Relaxed structures from a DFT study of SiI4 adsorbed on Si-terminated tetragonal WSi2(112)

They can include metastable forms and reference structures, such as a clean host or a free molecule. Learned potentials proposed many of the starting structures, and made any amorphous part.

A slab (I4Si61W24), relaxed in rev-vdW-DF2 with the first 48 atoms held:
89
Lattice="12.8777 0 0 -3.2607 9.6582 0 0 0 27.5" pbc="T T F"
Si 3.079 3.092 6
Si 9.518 3.092 6
Si -0.154 6.311 6
Si 6.285 6.311 6
Si 3.051 9.531 6
Si 9.49 9.531 6
Si 5.51 2.3 6.67
Si 11.949 2.3 6.67
Si 2.276 5.519 6.67
Si 8.715 5.519 6.67
Si -0.957 8.739 6.67
Si 5.482 8.739 6.67
W 1.479 1.485 7.322
W 7.918 1.485 7.322
W 4.685 4.705 7.322
W 11.124 4.705 7.322
W 1.451 7.924 7.322
W 7.89 7.924 7.322
Si 3.887 0.671 7.973
Si 10.326 0.671 7.973
Si 0.654 3.89 7.973
Si 7.093 3.89 7.973
Si 3.86 7.109 7.973
Si 10.299 7.109 7.973
Si 3.085 3.098 8.643
Si 9.524 3.098 8.643
Si -0.148 6.317 8.643
Si 6.29 6.317 8.643
Si 3.057 9.537 8.643
Si 9.496 9.537 8.643
W 5.493 2.283 9.294
W 11.932 2.283 9.294
W 2.26 5.503 9.294
W 8.699 5.503 9.294
W -0.973 8.722 9.294
W 5.465 8.722 9.294
Si 1.462 1.468 9.946
Si 7.901 1.468 9.946
Si 4.668 4.688 9.946
Si 11.107 4.688 9.946
Si 1.435 7.907 9.946
Si 7.874 7.907 9.946
Si 3.893 0.676 10.616
Si 10.332 0.676 10.616
Si 0.66 3.896 10.616
Si 7.099 3.896 10.616
Si 3.866 7.115 10.616
Si 10.304 7.115 10.616
W 3.08 3.092 11.273
W 9.52 3.087 11.268
W -0.157 6.314 11.276
W 6.281 6.312 11.271
W 3.056 9.524 11.273
W 9.486 9.529 11.272
Si 5.501 2.305 11.856
Si 11.94 2.302 11.86
Si 2.277 5.514 11.872
Si 8.713 5.519 11.872
Si -0.969 8.74 11.854
Si 5.471 8.733 11.875
Si 1.44 7.897 12.743
Si 1.465 1.46 12.763
Si 7.906 1.458 12.759
Si 4.669 4.665 12.769
Si 11.111 4.668 12.775
Si 7.875 7.89 12.753
W 3.91 0.689 13.144
W 10.349 0.698 13.177
W 0.681 3.912 13.167
W 7.121 3.912 13.168
W 3.883 7.135 13.195
W 10.325 7.139 13.185
Si 3.064 3.002 13.939
Si 9.524 3.036 13.888
Si -0.157 6.259 13.89
Si 6.287 6.252 13.889
Si 3.03 9.485 13.886
Si 9.49 9.482 13.879
Si -0.716 2.189 14.437
Si 5.694 2.196 14.396
Si 2.437 5.418 14.351
Si 8.894 5.434 14.352
Si -0.727 8.642 14.397
Si 5.68 8.657 14.36
Si 2.647 1.975 16.871
I -0.672 2.212 16.985
I 5.465 2.153 17.025
I -0.812 8.869 17.076
I 2.459 2.508 19.358

A slab (I4Si61W24), relaxed in rev-vdW-DF2 with the first 48 atoms held:
89
Lattice="12.8777 0 0 -3.2607 9.6582 0 0 0 27.5" pbc="T T F"
Si 3.079 3.092 6
Si 9.518 3.092 6
Si -0.154 6.311 6
Si 6.285 6.311 6
Si 3.051 9.531 6
Si 9.49 9.531 6
Si 5.51 2.3 6.67
Si 11.949 2.3 6.67
Si 2.276 5.519 6.67
Si 8.715 5.519 6.67
Si -0.957 8.739 6.67
Si 5.482 8.739 6.67
W 1.479 1.485 7.322
W 7.918 1.485 7.322
W 4.685 4.705 7.322
W 11.124 4.705 7.322
W 1.451 7.924 7.322
W 7.89 7.924 7.322
Si 3.887 0.671 7.973
Si 10.326 0.671 7.973
Si 0.654 3.89 7.973
Si 7.093 3.89 7.973
Si 3.86 7.109 7.973
Si 10.299 7.109 7.973
Si 3.085 3.098 8.643
Si 9.524 3.098 8.643
Si -0.148 6.317 8.643
Si 6.29 6.317 8.643
Si 3.057 9.537 8.643
Si 9.496 9.537 8.643
W 5.493 2.283 9.294
W 11.932 2.283 9.294
W 2.26 5.503 9.294
W 8.699 5.503 9.294
W -0.973 8.722 9.294
W 5.465 8.722 9.294
Si 1.462 1.468 9.946
Si 7.901 1.468 9.946
Si 4.668 4.688 9.946
Si 11.107 4.688 9.946
Si 1.435 7.907 9.946
Si 7.874 7.907 9.946
Si 3.893 0.676 10.616
Si 10.332 0.676 10.616
Si 0.66 3.896 10.616
Si 7.099 3.896 10.616
Si 3.866 7.115 10.616
Si 10.304 7.115 10.616
W 3.076 3.089 11.27
W 9.518 3.088 11.281
W -0.157 6.306 11.268
W 6.282 6.31 11.274
W 3.049 9.528 11.272
W 9.486 9.529 11.267
Si 5.499 2.299 11.878
Si 11.946 2.294 11.889
Si 2.271 5.517 11.885
Si 8.704 5.526 11.858
Si -0.96 8.741 11.877
Si 5.477 8.737 11.885
Si 11.127 4.676 12.74
Si 1.465 1.454 12.763
Si 7.903 1.451 12.755
Si 4.667 4.673 12.765
Si 1.438 7.891 12.764
Si 7.878 7.896 12.764
W 3.917 0.703 13.181
W 10.358 0.702 13.184
W 0.683 3.922 13.182
W 7.12 3.922 13.172
W 3.889 7.143 13.181
W 10.333 7.147 13.169
Si 9.517 3.033 13.898
Si 3.087 3.051 13.887
Si -0.148 6.27 13.888
Si 6.293 6.258 13.891
Si 3.061 9.485 13.889
Si 9.501 9.484 13.885
Si 8.967 5.397 14.34
Si -0.718 2.202 14.408
Si 5.731 2.203 14.379
Si 2.476 5.433 14.399
Si 5.701 8.636 14.394
Si -0.757 8.65 14.378
I 8.052 4.923 17.303
I -0.912 5.786 17.337
I 9.218 8.777 17.423
Si 9.773 6.506 18.22
I 9.732 6.405 20.675

A slab (I4Si61W24), relaxed in rev-vdW-DF2 with the first 48 atoms held:
89
Lattice="12.8777 0 0 -3.2607 9.6582 0 0 0 27.5" pbc="T T F"
Si 3.079 3.092 6
Si 9.518 3.092 6
Si -0.154 6.311 6
Si 6.285 6.311 6
Si 3.051 9.531 6
Si 9.49 9.531 6
Si 5.51 2.3 6.67
Si 11.949 2.3 6.67
Si 2.276 5.519 6.67
Si 8.715 5.519 6.67
Si -0.957 8.739 6.67
Si 5.482 8.739 6.67
W 1.479 1.485 7.322
W 7.918 1.485 7.322
W 4.685 4.705 7.322
W 11.124 4.705 7.322
W 1.451 7.924 7.322
W 7.89 7.924 7.322
Si 3.887 0.671 7.973
Si 10.326 0.671 7.973
Si 0.654 3.89 7.973
Si 7.093 3.89 7.973
Si 3.86 7.109 7.973
Si 10.299 7.109 7.973
Si 3.085 3.098 8.643
Si 9.524 3.098 8.643
Si -0.148 6.317 8.643
Si 6.29 6.317 8.643
Si 3.057 9.537 8.643
Si 9.496 9.537 8.643
W 5.493 2.283 9.294
W 11.932 2.283 9.294
W 2.26 5.503 9.294
W 8.699 5.503 9.294
W -0.973 8.722 9.294
W 5.465 8.722 9.294
Si 1.462 1.468 9.946
Si 7.901 1.468 9.946
Si 4.668 4.688 9.946
Si 11.107 4.688 9.946
Si 1.435 7.907 9.946
Si 7.874 7.907 9.946
Si 3.893 0.676 10.616
Si 10.332 0.676 10.616
Si 0.66 3.896 10.616
Si 7.099 3.896 10.616
Si 3.866 7.115 10.616
Si 10.304 7.115 10.616
W 3.075 3.09 11.272
W 9.523 3.085 11.273
W -0.152 6.307 11.268
W 6.286 6.312 11.274
W 3.049 9.533 11.276
W 9.486 9.532 11.272
Si 5.498 2.301 11.854
Si 11.938 2.295 11.874
Si 2.268 5.521 11.86
Si 8.706 5.524 11.856
Si -0.959 8.738 11.871
Si 5.482 8.733 11.872
Si 7.906 1.457 12.744
Si 1.464 1.451 12.753
Si 4.67 4.679 12.762
Si 11.111 4.677 12.759
Si 1.439 7.888 12.776
Si 7.876 7.884 12.767
W 7.116 3.908 13.144
W 3.914 0.7 13.185
W 10.35 0.696 13.195
W 0.677 3.917 13.177
W 3.887 7.131 13.166
W 10.327 7.131 13.168
Si 3.078 3.042 13.878
Si 9.496 3.046 13.886
Si 6.269 6.22 13.941
Si -0.149 6.256 13.889
Si 3.049 9.477 13.89
Si 9.492 9.471 13.89
Si -0.731 2.218 14.36
Si 5.741 2.202 14.397
Si 2.492 5.406 14.436
Si 8.902 5.414 14.397
Si 5.648 8.633 14.35
Si -0.779 8.654 14.352
Si 5.849 5.193 16.872
I 2.544 5.432 16.984
I 8.674 5.366 17.025
I 5.653 2.428 17.077
I 5.669 5.721 19.361

A slab (I4Si61W24), relaxed in rev-vdW-DF2 with the first 48 atoms held:
89
Lattice="12.8777 0 0 -3.2607 9.6582 0 0 0 27.5" pbc="T T F"
Si 3.079 3.092 6
Si 9.518 3.092 6
Si -0.154 6.311 6
Si 6.285 6.311 6
Si 3.051 9.531 6
Si 9.49 9.531 6
Si 5.51 2.3 6.67
Si 11.949 2.3 6.67
Si 2.276 5.519 6.67
Si 8.715 5.519 6.67
Si -0.957 8.739 6.67
Si 5.482 8.739 6.67
W 1.479 1.485 7.322
W 7.918 1.485 7.322
W 4.685 4.705 7.322
W 11.124 4.705 7.322
W 1.451 7.924 7.322
W 7.89 7.924 7.322
Si 3.887 0.671 7.973
Si 10.326 0.671 7.973
Si 0.654 3.89 7.973
Si 7.093 3.89 7.973
Si 3.86 7.109 7.973
Si 10.299 7.109 7.973
Si 3.085 3.098 8.643
Si 9.524 3.098 8.643
Si -0.148 6.317 8.643
Si 6.29 6.317 8.643
Si 3.057 9.537 8.643
Si 9.496 9.537 8.643
W 5.493 2.283 9.294
W 11.932 2.283 9.294
W 2.26 5.503 9.294
W 8.699 5.503 9.294
W -0.973 8.722 9.294
W 5.465 8.722 9.294
Si 1.462 1.468 9.946
Si 7.901 1.468 9.946
Si 4.668 4.688 9.946
Si 11.107 4.688 9.946
Si 1.435 7.907 9.946
Si 7.874 7.907 9.946
Si 3.893 0.676 10.616
Si 10.332 0.676 10.616
Si 0.66 3.896 10.616
Si 7.099 3.896 10.616
Si 3.866 7.115 10.616
Si 10.304 7.115 10.616
W 3.075 3.09 11.272
W 9.523 3.085 11.273
W -0.152 6.307 11.269
W 6.286 6.312 11.273
W 3.049 9.533 11.275
W 9.486 9.532 11.271
Si 5.498 2.301 11.854
Si 11.937 2.295 11.874
Si 2.268 5.521 11.859
Si 8.707 5.524 11.856
Si -0.959 8.738 11.871
Si 5.483 8.733 11.872
Si 7.906 1.458 12.746
Si 1.464 1.451 12.752
Si 4.67 4.68 12.762
Si 11.111 4.677 12.761
Si 1.439 7.888 12.777
Si 7.875 7.885 12.767
W 7.116 3.908 13.144
W 3.913 0.7 13.185
W 10.35 0.696 13.195
W 0.677 3.917 13.177
W 3.887 7.131 13.166
W 10.327 7.132 13.168
Si 3.079 3.044 13.878
Si 9.496 3.047 13.886
Si 6.269 6.223 13.939
Si -0.149 6.257 13.888
Si 3.049 9.479 13.889
Si 9.492 9.472 13.889
Si -0.732 2.219 14.36
Si 5.734 2.207 14.397
Si 2.486 5.411 14.435
Si 8.897 5.419 14.398
Si 5.643 8.637 14.351
Si -0.784 8.658 14.352
Si 5.833 5.195 16.877
I 2.541 5.433 16.986
I 8.667 5.377 17.023
I 5.648 2.43 17.076
I 5.664 5.718 19.368

A slab (I4Si61W24), relaxed in rev-vdW-DF2 with the first 48 atoms held:
89
Lattice="12.8777 0 0 -3.2607 9.6582 0 0 0 27.5" pbc="T T F"
Si 3.079 3.092 6
Si 9.518 3.092 6
Si -0.154 6.311 6
Si 6.285 6.311 6
Si 3.051 9.531 6
Si 9.49 9.531 6
Si 5.51 2.3 6.67
Si 11.949 2.3 6.67
Si 2.276 5.519 6.67
Si 8.715 5.519 6.67
Si -0.957 8.739 6.67
Si 5.482 8.739 6.67
W 1.479 1.485 7.322
W 7.918 1.485 7.322
W 4.685 4.705 7.322
W 11.124 4.705 7.322
W 1.451 7.924 7.322
W 7.89 7.924 7.322
Si 3.887 0.671 7.973
Si 10.326 0.671 7.973
Si 0.654 3.89 7.973
Si 7.093 3.89 7.973
Si 3.86 7.109 7.973
Si 10.299 7.109 7.973
Si 3.085 3.098 8.643
Si 9.524 3.098 8.643
Si -0.148 6.317 8.643
Si 6.29 6.317 8.643
Si 3.057 9.537 8.643
Si 9.496 9.537 8.643
W 5.493 2.283 9.294
W 11.932 2.283 9.294
W 2.26 5.503 9.294
W 8.699 5.503 9.294
W -0.973 8.722 9.294
W 5.465 8.722 9.294
Si 1.462 1.468 9.946
Si 7.901 1.468 9.946
Si 4.668 4.688 9.946
Si 11.107 4.688 9.946
Si 1.435 7.907 9.946
Si 7.874 7.907 9.946
Si 3.893 0.676 10.616
Si 10.332 0.676 10.616
Si 0.66 3.896 10.616
Si 7.099 3.896 10.616
Si 3.866 7.115 10.616
Si 10.304 7.115 10.616
W 3.077 3.09 11.27
W 9.517 3.087 11.27
W -0.158 6.31 11.27
W 6.282 6.308 11.272
W 3.052 9.528 11.273
W 9.488 9.528 11.269
Si 5.502 2.303 11.861
Si 11.943 2.298 11.893
Si 2.27 5.517 11.882
Si 8.713 5.518 11.88
Si -0.967 8.738 11.881
Si 5.481 8.736 11.884
Si 1.462 1.457 12.763
Si 7.914 1.456 12.755
Si 4.673 4.68 12.759
Si 11.109 4.67 12.771
Si 1.436 7.894 12.753
Si 7.874 7.891 12.764
W 3.914 0.703 13.169
W 10.357 0.7 13.185
W 0.684 3.924 13.166
W 7.126 3.92 13.174
W 3.891 7.144 13.175
W 10.326 7.142 13.182
Si 3.082 3.046 13.893
Si 9.532 3.048 13.89
Si -0.145 6.267 13.888
Si 6.289 6.263 13.895
Si 3.052 9.479 13.885
Si 9.497 9.488 13.883
Si -0.693 2.201 14.428
Si 5.724 2.194 14.351
Si 2.474 5.43 14.385
Si 8.899 5.436 14.386
Si 5.676 8.648 14.395
Si -0.746 8.652 14.384
I 1.84 2.578 17.186
I 4.899 5.248 17.286
I 5.688 1.331 17.457
Si 4.062 3.098 18.175
I 3.984 3.12 20.631

A slab (I4Si61W24), relaxed in rev-vdW-DF2 with the first 48 atoms held:
89
Lattice="12.8777 0 0 -3.2607 9.6582 0 0 0 27.5" pbc="T T F"
Si 3.079 3.092 6
Si 9.518 3.092 6
Si -0.154 6.311 6
Si 6.285 6.311 6
Si 3.051 9.531 6
Si 9.49 9.531 6
Si 5.51 2.3 6.67
Si 11.949 2.3 6.67
Si 2.276 5.519 6.67
Si 8.715 5.519 6.67
Si -0.957 8.739 6.67
Si 5.482 8.739 6.67
W 1.479 1.485 7.322
W 7.918 1.485 7.322
W 4.685 4.705 7.322
W 11.124 4.705 7.322
W 1.451 7.924 7.322
W 7.89 7.924 7.322
Si 3.887 0.671 7.973
Si 10.326 0.671 7.973
Si 0.654 3.89 7.973
Si 7.093 3.89 7.973
Si 3.86 7.109 7.973
Si 10.299 7.109 7.973
Si 3.085 3.098 8.643
Si 9.524 3.098 8.643
Si -0.148 6.317 8.643
Si 6.29 6.317 8.643
Si 3.057 9.537 8.643
Si 9.496 9.537 8.643
W 5.493 2.283 9.294
W 11.932 2.283 9.294
W 2.26 5.503 9.294
W 8.699 5.503 9.294
W -0.973 8.722 9.294
W 5.465 8.722 9.294
Si 1.462 1.468 9.946
Si 7.901 1.468 9.946
Si 4.668 4.688 9.946
Si 11.107 4.688 9.946
Si 1.435 7.907 9.946
Si 7.874 7.907 9.946
Si 3.893 0.676 10.616
Si 10.332 0.676 10.616
Si 0.66 3.896 10.616
Si 7.099 3.896 10.616
Si 3.866 7.115 10.616
Si 10.304 7.115 10.616
W 3.087 3.089 11.271
W 9.515 3.091 11.272
W -0.159 6.316 11.282
W 6.286 6.307 11.268
W 3.051 9.528 11.268
W 9.49 9.529 11.277
Si 5.509 2.297 11.872
Si 11.937 2.301 11.861
Si 2.273 5.522 11.854
Si 8.702 5.521 11.879
Si -0.963 8.735 11.858
Si 5.477 8.739 11.874
Si 11.117 4.668 12.742
Si 1.469 1.458 12.76
Si 7.899 1.45 12.756
Si 4.675 4.678 12.756
Si 1.434 7.891 12.775
Si 7.873 7.889 12.767
W 0.682 3.905 13.137
W 3.911 0.691 13.173
W 10.353 0.701 13.178
W 7.121 3.917 13.187
W 3.881 7.131 13.171
W 10.324 7.144 13.18
Si 3.058 3.042 13.888
Si 9.526 3.02 13.89
Si -0.181 6.22 13.942
Si 6.284 6.26 13.889
Si 3.05 9.476 13.887
Si 9.49 9.482 13.887
Si -0.668 2.183 14.426
Si 5.648 2.232 14.352
Si 2.419 5.441 14.39
Si 8.996 5.381 14.369
Si -0.751 8.632 14.414
Si 5.657 8.66 14.359
Si -0.583 5.597 16.823
I -0.775 2.456 16.972
I -0.792 8.501 17.015
I 2.141 5.51 17.086
I -1.202 5.467 19.308
